Relaxed crystal structures

CeGa2 (P6/mmm), relaxed in PBE:
{"group": "P6/mmm", "cell": {"a": 4.28, "c": 4.25}, "sites": [["Ce", "1a", 0, 0, 0], ["Ga", "2d", "1/3", "2/3", 0.5]]}

CeGa (Cmcm), relaxed in PBE:
{"group": "Cmcm", "cell": {"a": 4.41, "b": 11.186, "c": 4.143}, "sites": [["Ce", "4c", 0, 0.1438, 0.25], ["Ga", "4c", 0, 0.4289, 0.25]]}

CeGa2 (Fd-3m), relaxed in PBE:
{"group": "Fd-3m", "origin": 2, "cell": {"a": 7.913}, "sites": [["Ce", "8a", 0.125, 0.125, 0.125], ["Ga", "16d", 0.5, 0.5, 0.5]]}

Ce3Ga5 (Cmcm), relaxed in PBE:
{"group": "Cmcm", "cell": {"a": 9.649, "b": 7.848, "c": 9.573}, "sites": [["Ce", "4c", 0, 0.6362, 0.25], ["Ce", "8e", 0.2087, 0, 0], ["Ga", "4c", 0, 0.0239, 0.25], ["Ga", "8f", 0, 0.2964, 0.4406], ["Ga", "8g", 0.2036, 0.2796, 0.25]]}

Ce3Ga11 (Immm), relaxed in PBE:
{"group": "Immm", "cell": {"a": 4.327, "b": 10.092, "c": 12.904}, "sites": [["Ce", "2a", 0, 0, 0], ["Ce", "4i", 0, 0, 0.3219], ["Ga", "2d", 0.5, 0, 0.5], ["Ga", "4h", 0, 0.2132, 0.5], ["Ga", "8l", 0, 0.3731, 0.3381], ["Ga", "8l", 0, 0.2713, 0.1469]]}

CeGa2 (Imma), relaxed in PBE:
{"group": "Imma", "cell": {"a": 4.336, "b": 7.096, "c": 8.467}, "sites": [["Ce", "4e", 0, 0.25, 0.5588], ["Ga", "8h", 0, 0.057, 0.1638]]}

Ce3Ga2 (P42/mnm), relaxed in PBE:
{"group": "P4_2/mnm", "cell": {"a": 8.395, "c": 7.181}, "sites": [["Ce", "4f", 0.3435, 0.3435, 0], ["Ce", "4g", 0.1991, 0.8009, 0], ["Ce", "4d", 0, 0.5, 0.25], ["Ga", "8j", 0.1182, 0.1182, 0.1983]]}
